Relaxed surfaces of SrKRhNbO6 (Fddd)

Miller indices refer to the conventional cell with roughly a = 11.2 Å, b = 11.2 Å, c = 15.8 Å. A slab's termination, or an adsorbate's site, needn't be the most stable one. Unless it was free, the lattice is the bulk crystal's, which may come from another functional.

A (001) slab (8 K, 8 Nb, 48 O, 8 Rh and 8 Sr atoms, net moment 6.7 μB), relaxed in PBEsol with the first 40 atoms held:
80
Lattice="7.8896 0 0 -0.0106 7.8896 0 0 0 29.3884" pbc="T T F"
O 0 0 11.741
O 3.945 0 11.741
Rh -0.003 1.972 11.739
O 1.989 1.977 11.742
Nb 3.942 1.972 11.723
O 5.895 1.968 11.742
O -0.005 3.945 11.741
O 3.94 3.945 11.741
Rh -0.008 5.917 11.742
O 1.984 5.922 11.739
O 5.89 5.912 11.739
Nb 3.937 5.917 11.758
O -0.003 1.972 13.702
O 3.942 1.972 13.712
K 1.937 3.975 13.712
Sr 6.005 4.038 13.712
O -0.008 5.917 13.712
O 3.937 5.917 13.722
Sr 1.869 7.797 13.712
K 5.937 7.86 13.712
O 0.005 0.019 15.685
O 3.95 0.019 15.682
Nb -0.003 1.972 15.666
O 1.97 1.972 15.684
Nb 3.942 1.972 15.701
O 5.915 1.972 15.684
O 3.935 3.925 15.682
O 7.88 3.925 15.685
Rh -0.008 5.917 15.682
O 1.964 5.917 15.684
Rh 3.937 5.917 15.685
O 5.909 5.917 15.684
O -0.008 5.917 17.645
O -0.003 1.972 17.655
O 3.942 1.972 17.665
Sr 2.06 4.038 17.655
K 5.882 3.975 17.655
O 3.937 5.917 17.655
Sr 5.814 7.797 17.655
K 1.992 7.86 17.655
O 1.97 1.963 7.519
O 5.914 1.981 7.519
O 1.968 5.942 7.626
O 5.906 5.892 7.626
Rh -0.003 1.972 7.751
Rh 3.942 1.972 7.8
O 0.064 3.986 7.755
O 3.868 3.984 7.797
O 7.809 7.848 7.755
O 4.006 7.85 7.797
Nb -0.008 5.917 7.889
Nb 3.937 5.917 7.874
K 1.935 0.067 9.687
Sr 6.025 0.168 9.688
O -0.003 1.972 9.695
O 3.942 1.972 9.732
Sr 1.859 3.776 9.688
K 5.949 3.878 9.687
O -0.008 5.917 9.736
O 3.937 5.917 9.735
O 4.278 0.006 19.635
O 0.169 3.947 19.616
O 3.606 3.939 19.635
Rh 3.937 5.917 19.645
O 7.705 7.887 19.616
O 1.96 1.775 19.659
Nb -0.003 1.972 19.741
Rh 3.942 1.972 19.67
O 5.924 2.169 19.659
O 5.915 5.723 19.651
Nb -0.008 5.917 19.742
O 1.959 6.111 19.651
Sr 2.198 0.022 21.351
Sr 5.687 3.923 21.351
O -0.003 1.972 21.619
O 3.942 1.972 21.601
O -0.008 5.917 21.604
O 3.937 5.917 21.551
K 5.925 0.013 21.707
K 1.96 3.932 21.707

A (110) slab (12 K, 12 Nb, 72 O, 12 Rh and 12 Sr atoms, net moment 10.9 μB), relaxed in PBEsol with the first 40 atoms held:
120
Lattice="7.8896 0 0 0 15.772 0 0 0 25.5198" pbc="T T F"
Sr 7.789 5.914 11.725
Sr 3.844 9.857 11.725
O 1.96 0.002 11.798
K 7.852 1.971 11.848
O 1.964 3.943 11.818
O 5.909 3.943 11.818
K 3.967 5.914 11.788
O 1.969 7.884 11.837
O 5.914 7.888 11.837
K 0.022 9.857 11.788
O 1.964 11.829 11.818
O 5.909 11.829 11.818
K 3.907 13.8 11.848
O 5.905 15.77 11.798
Sr 4.03 1.971 11.911
Sr 0.085 13.8 11.911
Rh 1.962 -0.001 13.79
O 3.934 0 13.79
Rh 5.907 0.001 13.79
O 7.879 0 13.79
O 1.962 1.961 13.79
O 5.907 1.971 13.79
O 0.009 3.945 13.795
Nb 1.962 3.925 13.79
O 3.915 3.945 13.785
Rh 5.907 3.942 13.79
O 1.962 5.914 13.79
O 5.907 5.904 13.79
Nb 1.962 7.904 13.79
O 3.934 7.886 13.79
Nb 5.907 7.868 13.79
O 7.879 7.886 13.79
O 1.962 9.868 13.79
O 5.907 9.857 13.79
Rh 1.962 11.83 13.79
O 3.954 11.827 13.795
Nb 5.907 11.846 13.79
O 7.86 11.827 13.785
O 1.962 13.8 13.79
O 5.907 13.811 13.79
K 3.936 1.995 7.755
O 1.854 3.866 7.84
K 7.866 5.93 7.791
K 3.921 9.842 7.791
O 5.799 11.906 7.84
K 7.881 13.777 7.755
O 5.951 0.078 7.889
O 5.954 3.918 7.936
O 1.984 7.884 7.86
O 5.929 7.888 7.86
O 2.009 11.854 7.936
O 2.006 15.694 7.889
Sr 7.793 2.092 8.121
Sr 3.984 6.138 8.118
Sr 0.039 9.633 8.118
Sr 3.849 13.68 8.121
Nb 1.986 3.982 9.713
Nb 5.931 11.79 9.713
Nb 5.898 0.015 9.77
O 3.929 0.106 9.842
O 1.818 1.962 9.801
O 3.917 3.822 9.792
Rh 5.903 3.975 9.825
O 2.13 5.93 9.784
O 5.598 5.928 9.846
Rh 1.986 7.904 9.79
Rh 5.931 7.868 9.79
O 1.654 9.844 9.846
O 6.074 9.842 9.784
Rh 1.959 11.797 9.825
O 7.861 11.95 9.792
O 5.763 13.81 9.801
O 7.873 15.666 9.842
Nb 1.953 15.756 9.77
O 6.004 1.997 9.866
O 7.887 4.087 9.867
O 7.888 7.57 9.851
O 3.943 8.202 9.851
O 3.942 11.685 9.867
O 2.06 13.775 9.866
Sr 7.794 2.025 15.722
O 5.602 4.16 15.744
O 1.658 11.612 15.744
Sr 3.849 13.747 15.722
O 1.945 0.091 15.821
K 3.971 2.015 15.783
O 1.977 3.904 15.813
O 1.946 7.902 15.78
O 5.891 7.87 15.78
O 5.922 11.868 15.813
K 0.026 13.757 15.783
O 5.889 15.681 15.821
K 7.835 5.933 15.87
Sr 3.939 5.96 15.938
K 3.89 9.839 15.87
Sr 7.883 9.812 15.938
Nb 5.886 0.018 17.647
Nb 1.941 15.754 17.647
O 5.944 1.957 17.684
O 0.004 3.878 17.667
Nb 1.964 3.984 17.686
Rh 5.922 4.001 17.674
Rh 5.919 7.797 17.725
Rh 1.975 7.975 17.725
Rh 1.977 11.771 17.674
Nb 5.909 11.787 17.686
O 3.949 11.894 17.667
O 1.999 13.815 17.684
O 3.884 3.998 17.803
O 1.933 5.906 17.759
O 5.877 9.865 17.759
O 7.829 11.774 17.803
O 7.874 0.012 17.9
O 1.939 1.956 17.907
O 3.93 7.746 17.907
O 7.875 8.026 17.907
O 5.884 13.816 17.907
O 3.929 15.76 17.9
O 5.944 5.891 18.048
O 1.999 9.881 18.048

A (111) slab (8 K, 8 Nb, 48 O, 8 Rh and 8 Sr atoms, net moment 8.1 μB), relaxed in PBEsol with the first 30 atoms held:
80
Lattice="7.8896 0 0 -3.9395 8.8176 0 0 0 28.7978" pbc="T T F"
O -0.011 3.523 12.19
Nb 1.962 3.539 12.198
O 3.934 3.523 12.19
Nb 5.907 3.508 12.182
O -1.98 7.932 12.19
O 1.964 7.932 12.19
K -0.043 0.864 13.099
O -1.983 5.286 13.072
O 1.962 5.296 13.077
Sr 4.024 0.836 13.155
O 1.954 2.648 13.936
O 5.899 2.651 13.937
O -0.03 7.05 13.949
O 3.954 7.046 13.957
Nb -1.983 7.065 13.962
Rh 1.962 7.051 13.955
O 1.957 0.004 14.841
O 1.962 8.813 14.836
Sr 0.08 4.362 14.919
K 3.902 4.391 14.863
O -0.016 1.758 15.718
Rh 1.957 1.76 15.719
O 3.929 1.758 15.718
Rh 5.901 1.757 15.717
O -1.986 6.167 15.718
O 1.959 6.167 15.718
Sr 3.839 7.972 16.517
O 1.957 3.522 16.6
O 5.901 3.512 16.595
K 0.017 7.944 16.573
O 6.076 3.668 7.778
K 3.928 7.968 7.797
O 1.702 3.66 7.919
Sr 0.068 8.067 8.164
O 3.926 5.404 8.439
O -0.043 5.651 8.438
O 2.018 0.723 8.572
O 5.902 0.829 8.669
Rh -2.002 5.211 8.683
Rh 1.906 5.241 8.727
K 3.911 2.675 9.215
Sr -0.166 2.503 9.293
O 2.019 7.105 9.443
O -2.053 7.046 9.551
Nb 1.929 0.044 10.333
O 3.911 0.012 10.447
Rh 5.904 0.013 10.408
O -0.012 0.06 10.396
O -1.987 4.468 10.45
O 2.046 4.568 10.51
O 1.94 1.842 11.215
O 5.893 1.785 11.272
K -0.002 6.213 11.296
Sr 3.892 6.273 11.265
Nb -2.025 5.302 17.45
O 1.919 0.88 17.49
O 5.94 0.923 17.508
O -0.06 5.271 17.535
Rh 1.972 5.284 17.517
O 3.95 5.266 17.49
Sr 3.959 2.379 18.054
O 2.002 7.095 18.244
K -0.001 2.579 18.349
O -1.986 7.047 18.329
O 3.934 0.049 19.15
O 5.837 4.411 19.326
O 7.867 0.004 19.352
O 1.794 4.644 19.361
Nb 1.948 8.646 19.384
Nb -2.004 8.748 19.375
O 2.016 1.816 20.199
Sr -0.116 6.144 20.218
O 5.823 1.741 20.336
Rh 2.624 3.504 20.485
Nb 5.611 3.497 20.913
O 1.742 7.646 20.887
O -1.806 7.778 20.905
O 3.922 4.019 21.759
O -0.918 4.241 21.798
K 3.929 6.931 21.911

A (113) slab (12 K, 12 Nb, 72 O, 12 Rh and 12 Sr atoms, net moment 9.3 μB), relaxed in PBEsol with the first 50 atoms held:
120
Lattice="7.8896 0 0 -3.9289 14.2211 0 0 0 29.2318" pbc="T T F"
O -0.005 1.09 12.155
Rh 1.967 1.091 12.156
O 3.94 1.09 12.155
Rh 5.912 1.09 12.154
O -1.97 8.201 12.155
O 1.975 8.201 12.155
K 3.912 3.8 12.718
O -1.967 10.935 12.702
O 1.978 10.93 12.693
Sr 0.09 3.747 12.753
O -0.019 6.562 13.245
Rh 1.972 6.56 13.25
O 3.964 6.554 13.25
Nb 5.917 6.569 13.263
O -1.96 13.653 13.258
O 1.985 13.655 13.261
O 1.967 2.184 13.796
O 5.912 2.178 13.787
Sr 0.096 9.217 13.847
K 3.917 9.269 13.812
O 1.97 4.918 14.342
O 5.915 4.918 14.342
O 0.005 12.029 14.342
Nb 1.978 12.019 14.328
O 3.95 12.029 14.342
Nb -1.967 12.038 14.357
Sr 3.844 0.62 14.838
K 0.022 0.567 14.873
O -1.972 7.658 14.898
O 1.972 7.653 14.889
O -0.025 3.282 15.435
Rh 1.967 3.276 15.435
O 3.959 3.274 15.44
Nb 5.912 3.267 15.422
O -1.974 10.403 15.424
O 1.97 10.405 15.427
Sr 3.849 6.089 15.931
K 0.027 6.036 15.966
O -1.967 13.128 15.992
O 1.978 13.122 15.983
O 1.964 1.635 16.53
O 5.909 1.635 16.53
Rh -1.972 8.747 16.531
O 0 8.746 16.53
Rh 1.972 8.745 16.529
O 3.945 8.746 16.53
O 1.967 4.364 17.068
O 5.912 4.37 17.077
Sr 4.04 11.403 17.128
K -0.027 11.456 17.093
O -2.872 13.215 7.777
K 3.945 10.624 8.274
O -0.043 11.764 8.352
O 0.017 14.181 8.422
O 5.781 3.09 8.502
Sr 0.084 9.455 8.451
O 5.859 6.02 8.897
O 2.051 5.986 8.967
Nb -1.563 13.081 8.959
K -0.099 1.551 9.189
O -2.051 8.926 9.314
Rh 1.234 12.908 9.255
O 2.147 8.824 9.365
Nb 5.979 4.421 9.73
Sr 4.089 1.866 9.773
O 0.067 4.242 9.895
O 3.908 4.33 10.008
Sr 4.012 7.208 10.04
O -2.158 11.609 10.05
Nb 1.982 4.572 10.079
O 2.224 11.483 10.067
O 1.945 0.059 10.417
K -0.012 7.043 10.512
O 2.039 14.205 10.457
O -0.01 9.831 10.906
O 1.978 2.689 10.987
Nb -1.994 9.787 11.002
Rh 2.026 9.816 11.01
O 3.982 9.799 11.102
O 5.956 2.742 11.194
O 5.973 5.469 11.646
O 1.883 5.426 11.705
Sr 3.936 12.625 11.654
K -0.037 12.524 11.812
O 5.888 6.999 17.409
O 1.931 7.095 17.632
O 3.924 14.14 17.586
Nb 2.007 14.173 17.615
Rh 1.941 0.024 17.683
O 3.958 0.094 17.739
Sr 0.125 2.913 17.894
K 3.982 2.841 18.148
O 1.992 9.86 18.081
O -1.947 9.492 18.33
O -0.022 5.314 18.677
O 1.946 12.595 18.661
O 3.957 5.524 18.78
Nb 5.935 5.73 18.813
Nb 1.995 5.589 18.867
O -1.866 12.852 19.079
O 1.381 1.044 19.281
Sr 0.246 8.279 19.39
Rh -1.932 10.997 19.402
O 5.895 1.029 19.491
O 4.022 11.052 19.649
O -0.018 10.94 19.719
O 1.977 3.76 19.787
Nb 2.078 10.895 19.999
O 5.714 3.994 20.095
O -1.727 6.935 20.142
O 1.772 6.552 20.346
Sr 0.238 13.569 20.298
Rh 6.581 2.478 20.45
Rh 2.032 2.121 20.638
K 3.958 13.567 20.775
O 1.93 9.327 20.87
K 3.891 7.702 21.112
O 1.91 12.181 21.302
O 0.177 2.2 21.373
O 3.194 1.32 21.662

A (102) slab (16 K, 16 Nb, 96 O, 16 Rh and 16 Sr atoms, net moment 11.6 μB), relaxed in PBEsol with the first 48 atoms held:
160
Lattice="11.165 0 0 5.5825 13.657 0 0 0 28.4368" pbc="T T F"
O 2.791 2.278 12.609
O 5.572 2.265 12.62
O 8.374 2.278 12.609
O 11.175 2.291 12.597
O 5.583 9.106 12.609
O 8.384 9.091 12.617
O 11.165 9.106 12.609
O 13.946 9.121 12.6
Sr 4.187 4.661 13.338
Nb 4.187 1.13 13.399
Rh 9.769 1.141 13.415
O 6.978 4.548 13.405
O 12.561 4.56 13.422
Rh 4.187 7.968 13.413
Nb 9.769 7.978 13.428
O 6.978 11.383 13.414
K 9.727 11.383 13.414
O 12.561 11.383 13.414
K 15.394 11.383 13.414
Sr 9.769 4.447 13.49
O 0 0.002 14.218
O 2.802 0.017 14.21
O 5.583 0.002 14.218
O 2.791 6.83 14.218
O 5.593 6.818 14.23
O 8.374 6.83 14.218
O 11.155 6.843 14.207
O 13.946 13.644 14.227
Sr 6.978 9.214 14.947
K 1.353 2.278 15.023
O 4.187 2.278 15.023
K 7.021 2.278 15.023
O 9.769 2.278 15.023
Nb 6.978 5.682 15.009
Rh 12.561 5.693 15.024
O 4.187 9.101 15.015
O 9.769 9.113 15.032
Rh 6.978 12.52 15.022
Nb 12.561 12.531 15.038
Sr 12.561 8.999 15.099
O 2.802 4.54 15.836
O 5.583 4.555 15.828
O 8.363 4.57 15.82
O 11.165 4.555 15.828
O 5.572 11.37 15.839
O 8.374 11.383 15.828
O 11.175 11.396 15.817
O 13.956 11.383 15.828
O 6.923 8.68 7.234
O 6.167 2.142 7.723
O 2.805 1.995 7.796
O 11.376 2.469 7.952
K 6.986 11.287 8.086
Sr 1.799 4.295 8.346
K 12.463 11.201 8.312
Nb 1.386 1.249 8.618
O 9.145 4.653 8.617
Sr 6.716 4.263 8.734
O 4.225 4.545 8.655
Nb 7.087 7.916 8.807
O 9.591 11.049 8.811
O 15.239 11.065 8.777
Rh 6.649 0.904 8.888
O 11.332 6.334 8.852
O 3.168 6.907 9.013
O 10.917 13.312 8.991
O 16.624 13.515 8.988
O 8.792 7.268 9.235
Rh 12.662 7.52 9.193
O 5.814 6.63 9.311
O 8.118 13.384 9.467
O 13.708 13.491 9.523
K 9.75 2.218 10.023
O 12.435 9.154 10.031
Nb 15.4 12.434 9.962
K 4.162 2.234 10.122
Nb 9.696 5.559 10.07
Rh 4.234 5.67 10.145
O 6.895 9.269 10.084
Rh 9.652 12.421 10.092
O 7.195 2.324 10.156
O 1.449 2.153 10.305
Sr 9.743 9.272 10.443
Sr 4.244 9.189 10.46
O 11.085 4.474 10.904
O 2.692 4.591 10.918
O 11.229 11.397 10.977
O 5.619 11.504 10.998
O 8.308 4.723 11.104
O 13.985 11.328 11.058
O 5.402 4.406 11.158
O 8.501 11.373 11.257
O 4.213 0.063 11.749
O 4.168 6.919 11.735
O 9.833 6.913 11.73
O 9.795 0.052 11.772
Rh 6.951 3.409 11.811
Nb 12.546 3.436 11.836
Rh 6.975 10.308 11.807
Nb 12.568 10.313 11.821
Sr 7.149 0.091 11.903
K 6.923 6.833 11.893
Sr 6.972 13.542 11.857
K 12.583 6.794 12
Sr 4.06 0.038 16.396
Sr 9.803 0.13 16.405
O 12.533 6.902 16.543
Nb 4.154 3.398 16.645
Rh 9.722 3.372 16.629
K 4.202 6.819 16.604
K 9.793 6.842 16.598
Nb 4.242 10.168 16.553
O 7.006 6.744 16.74
Rh 9.805 10.245 16.664
O 6.936 13.615 16.688
O 12.583 13.598 16.678
O 8.194 2.358 17.247
O 5.672 9.117 17.297
O 5.471 2.192 17.438
O 2.741 2.259 17.362
O 11.386 9.255 17.391
O 11.034 2.131 17.482
O 8.437 9.077 17.528
O 14.116 9.078 17.519
Sr 6.955 4.358 18.126
Sr 12.287 4.606 18.135
O 9.759 4.527 18.215
K 12.629 11.335 18.231
K 7.089 11.434 18.223
Rh 6.991 1.178 18.311
Rh 12.601 7.893 18.256
O 15.432 11.405 18.285
Nb 1.333 1.298 18.411
O 4.352 4.509 18.358
Nb 7.06 8.126 18.451
O 9.826 11.124 18.479
O 13.751 6.408 18.854
O 11.081 6.844 18.969
O 8.504 0.176 19.129
O 5.392 7.043 19.129
Rh 9.938 12.832 19.122
O 2.831 0.166 19.248
O 5.81 13.616 19.511
O 11.487 13.638 19.451
O 1.491 2.601 19.636
O 8.451 7.303 19.563
Sr 10.181 8.995 19.632
O 6.866 2.343 19.722
O 6.604 9.36 19.716
Nb 15.39 12.647 19.673
Nb 9.52 5.592 19.811
Rh 4.121 5.816 19.773
O 12.714 8.941 19.803
Sr 4.131 9.255 19.828
K 4.204 2.42 20.254
O 7.956 4.776 20.256
K 9.23 2.585 20.932
O 15.13 11.524 21.047
O 10.562 4.981 21.104
O 4.085 5.276 21.374
